Relaxed structures: Pb(111) on YF3(010) (β-YF3 structure)

The metal film is strained to fit the substrate, and the learned potential PET-MAD placed it. DFT then relaxed the substrate's upper half and the film's two nearest planes, with the rest of the film rigid.

The substrate's slab alone (72 F and 24 Y atoms), relaxed in r2SCAN+rVV10:
96
Lattice="0 6.3644 0 -13.0405 0 0 0 0 35.6341" pbc="T T F"
F -9.301 1.011 5.5
F -4.954 1.011 5.5
F -0.607 1.011 5.5
F -10.264 4.194 5.5
F -5.917 4.194 5.5
F -1.57 4.194 5.5
F -11.323 0.136 6.714
F -6.976 0.136 6.714
F -2.629 0.136 6.714
F -12.589 3.318 6.714
F -8.242 3.318 6.714
F -3.895 3.318 6.714
Y -10.521 2.38 6.757
Y -6.174 2.38 6.757
Y -1.827 2.38 6.757
Y -9.043 5.563 6.757
Y -4.697 5.563 6.757
Y -0.35 5.563 6.757
F -9.253 1.054 8.074
F -4.906 1.054 8.074
F -0.559 1.054 8.074
F -10.311 4.236 8.074
F -5.964 4.236 8.074
F -1.617 4.236 8.074
F -11.397 2.139 8.891
F -7.05 2.139 8.891
F -2.703 2.139 8.891
F -12.514 5.321 8.892
F -8.167 5.321 8.892
F -3.82 5.321 8.892
Y -12.759 0.831 10.19
Y -8.412 0.831 10.19
Y -4.065 0.831 10.19
F -9.072 3.042 10.198
F -4.725 3.042 10.198
F -0.378 3.042 10.198
Y -11.15 4.013 10.191
Y -6.803 4.013 10.191
Y -2.457 4.013 10.191
F -10.491 6.225 10.197
F -6.144 6.225 10.197
F -1.797 6.225 10.197
F -11.381 2.126 11.468
F -7.034 2.126 11.468
F -2.687 2.126 11.468
F -12.527 5.308 11.468
F -8.18 5.308 11.468
F -3.833 5.308 11.468
F -9.207 1.056 12.332
F -4.861 1.056 12.332
F -0.514 1.056 12.332
F -10.353 4.239 12.332
F -6.007 4.239 12.332
F -1.66 4.239 12.332
F -11.245 0.137 13.6
F -6.898 0.137 13.6
F -2.551 0.137 13.6
Y -10.586 2.349 13.607
Y -6.239 2.349 13.607
Y -1.892 2.349 13.607
F -12.664 3.32 13.6
F -8.317 3.32 13.6
F -3.971 3.32 13.6
Y -8.977 5.531 13.607
Y -4.63 5.531 13.607
Y -0.283 5.531 13.607
F -9.223 1.04 14.906
F -4.876 1.04 14.906
F -0.53 1.04 14.906
F -10.34 4.222 14.906
F -5.994 4.222 14.906
F -1.647 4.222 14.906
F -11.426 2.123 15.72
F -7.08 2.123 15.72
F -2.733 2.123 15.72
F -12.485 5.306 15.72
F -8.138 5.306 15.72
F -3.791 5.306 15.72
Y -12.694 0.795 17.037
Y -8.347 0.795 17.037
Y -4 0.795 17.037
Y -11.218 3.978 17.036
Y -6.871 3.978 17.036
Y -2.524 3.978 17.036
F -9.149 3.04 17.08
F -4.803 3.04 17.08
F -0.456 3.04 17.08
F -10.415 6.222 17.08
F -6.068 6.222 17.08
F -1.721 6.222 17.08
F -11.474 2.165 18.293
F -7.128 2.165 18.293
F -2.781 2.165 18.293
F -12.437 5.347 18.293
F -8.09 5.347 18.293
F -3.743 5.347 18.293

The strained film alone (32 Pb atoms), relaxed in r2SCAN+rVV10:
32
Lattice="0 6.3644 0 -13.0405 0 0 0 0 35.6341" pbc="T T F"
Pb -10.218 1.668 20.374
Pb -6.958 1.668 20.374
Pb -3.698 1.668 20.374
Pb -0.438 1.668 20.374
Pb -11.848 4.85 20.374
Pb -8.588 4.85 20.374
Pb -5.328 4.85 20.374
Pb -2.068 4.85 20.374
Pb -11.849 0.681 23.122
Pb -8.589 0.681 23.123
Pb -5.329 0.681 23.122
Pb -2.069 0.681 23.122
Pb -10.219 3.863 23.122
Pb -6.959 3.863 23.122
Pb -3.699 3.863 23.122
Pb -0.439 3.863 23.122
Pb -11.848 2.275 26.101
Pb -8.588 2.275 26.101
Pb -5.328 2.275 26.101
Pb -2.068 2.275 26.101
Pb -10.218 5.457 26.101
Pb -6.958 5.457 26.101
Pb -3.698 5.457 26.101
Pb -0.438 5.457 26.101
Pb -10.218 1.214 28.961
Pb -6.958 1.214 28.961
Pb -3.698 1.214 28.961
Pb -0.438 1.214 28.961
Pb -11.848 4.396 28.961
Pb -8.588 4.396 28.961
Pb -5.328 4.396 28.961
Pb -2.068 4.396 28.961
